Relaxed point defects in Mg5InAl9Te20 (I-4)

Each is one defect in a periodic cell, named by the atoms that it adds and removes. Nearby atoms may have rearranged, and its site needn't be the most stable one. Unless it was free, the lattice is the bulk crystal's, which may come from another functional.

One Mg vacancy (Al36In4Mg19Te80, charge -2), relaxed in r2SCAN+rVV10:
139
Lattice="0 13.8852 -11.8252 13.8852 0 -11.8252 -13.8852 0 -11.8252" pbc="T T T"
Te -0.61 11.775 -31.281
Mg -1.349 9.71 -29.553
Mg 4.17 12.504 -29.518
In 0.033 13.88 -29.54
Te -3.516 10.54 -27.992
Te 6.34 11.696 -27.957
Te 0.775 8.955 -27.928
Te 2.124 13.268 -27.808
Al -4.129 8.372 -26.618
Al 6.931 13.875 -26.602
Al 1.502 11.061 -26.471
Te -6.347 9.066 -25.378
Te -1.998 7.734 -25.241
Te -0.766 11.7 -25.24
Te -4.773 13.291 -25.228
Te 9.111 13.283 -25.239
Te 2.081 6.302 -25.127
Te 3.519 10.318 -25.068
Al 1.416 4.262 -23.73
In -6.936 6.946 -23.653
Mg -5.549 11.114 -23.658
Mg 8.282 11.111 -23.67
Al 4.166 12.386 -23.703
Mg -2.727 5.573 -23.632
In 6.809 6.957 -23.578
Al -1.315 9.704 -23.589
Al -9.713 12.483 -23.635
Mg 0.007 13.849 -23.649
Te 0.734 9.043 -22.198
Te -2.171 0.763 -22.063
Te 3.411 3.595 -22.096
Te -0.578 4.776 -22.065
Te -3.424 10.29 -22.08
Te 10.452 10.294 -22.09
Te -11.721 13.113 -22.056
Te 2.191 13.127 -22.075
Te 4.662 7.641 -22.046
Te -7.713 11.875 -22.039
Te 6.163 11.891 -22.038
Te -4.822 6.334 -21.932
Te -9.057 7.545 -21.925
Al 0.014 7.023 -20.788
Al 2.793 1.441 -20.748
Al -5.517 4.143 -20.667
Al 5.506 9.673 -20.741
Al -2.784 12.444 -20.73
Al 11.089 12.459 -20.73
Al -8.371 9.737 -20.645
Te 0.6 2.107 -19.459
Te -0.567 11.75 -19.5
Te 6.152 4.779 -19.352
Te 4.923 0.765 -19.341
Te -3.349 3.517 -19.31
Te -7.699 4.766 -19.329
Te 2.148 6.355 -19.344
Te -2.164 7.536 -19.342
Te 11.718 7.552 -19.313
Te -6.18 9.105 -19.323
Te 7.708 9.118 -19.344
Te -10.537 10.365 -19.293
Te 3.363 10.371 -19.325
Te -4.929 13.106 -19.341
Te 8.949 13.116 -19.346
Al 5.534 2.778 -17.761
Mg 1.374 4.203 -17.782
Mg 6.938 6.954 -17.769
Al 2.77 8.349 -17.77
Mg -1.371 9.698 -17.788
Al 8.35 11.1 -17.761
In -0.003 13.864 -17.757
Mg -4.174 1.378 -17.721
Al -8.364 2.772 -17.736
Al 11.123 5.542 -17.716
Al -2.765 5.557 -17.742
Mg -6.966 6.94 -17.714
Al -11.115 8.349 -17.681
Al -5.546 11.113 -17.736
Mg 4.18 12.489 -17.739
Te -6.345 2.161 -16.155
Te 7.53 2.155 -16.159
Te -10.369 3.342 -16.153
Te 3.503 3.348 -16.177
Te -4.766 6.177 -16.15
Te 9.108 6.199 -16.153
Te 4.766 7.705 -16.161
Te -3.506 10.522 -16.177
Te 6.356 11.729 -16.155
Te -0.774 4.937 -16.131
Te 13.122 4.971 -16.107
Te -9.118 7.684 -16.125
Te 0.777 8.944 -16.143
Te -2.112 0.61 -16.016
Te 2.122 13.281 -16.022
Al -6.939 0.001 -14.775
Al 4.141 5.519 -14.831
Al -4.157 8.365 -14.798
Al 1.43 11.086 -14.766
Al -1.428 2.799 -14.744
Al 12.471 2.809 -14.748
Al -9.816 5.521 -14.726
Te -7.544 4.848 -13.549
Te 6.327 4.827 -13.548
Te -6.334 9.03 -13.532
Te -9.101 0.6 -13.398
Te 4.78 0.585 -13.407
Te -13.124 2.179 -13.42
Te 0.758 2.167 -13.408
Te -3.598 3.426 -13.389
Te 10.289 3.434 -13.398
Te 2 6.171 -13.437
Te -1.991 7.708 -13.436
Te 3.596 10.458 -13.394
Te -0.753 11.714 -13.419
Mg 5.559 2.745 -11.852
Mg -13.878 0.019 -11.837
Al -4.172 1.405 -11.8
Al 9.713 1.404 -11.824
Mg -8.323 2.804 -11.845
Al 1.405 4.171 -11.834
Mg -2.789 5.575 -11.797
Mg 2.765 8.318 -11.807
Al -1.409 9.712 -11.839
Te 3.433 3.605 -10.255
Te -2.164 0.765 -10.225
Te -6.179 1.997 -10.21
Te 7.715 1.997 -10.219
Te -0.598 4.789 -10.242
Te 0.594 9.108 -10.24
Te -4.853 6.337 -10.115
Al 2.801 1.413 -8.92
Al -0.001 6.947 -8.852
Al -5.529 4.159 -8.842
Te 0.622 2.12 -7.627
Te 4.945 0.776 -7.52
Te -3.359 3.523 -7.478
Te 2.161 6.356 -7.48
Mg -4.179 1.378 -5.895
Mg 1.386 4.181 -5.902
Te -2.109 0.615 -4.196
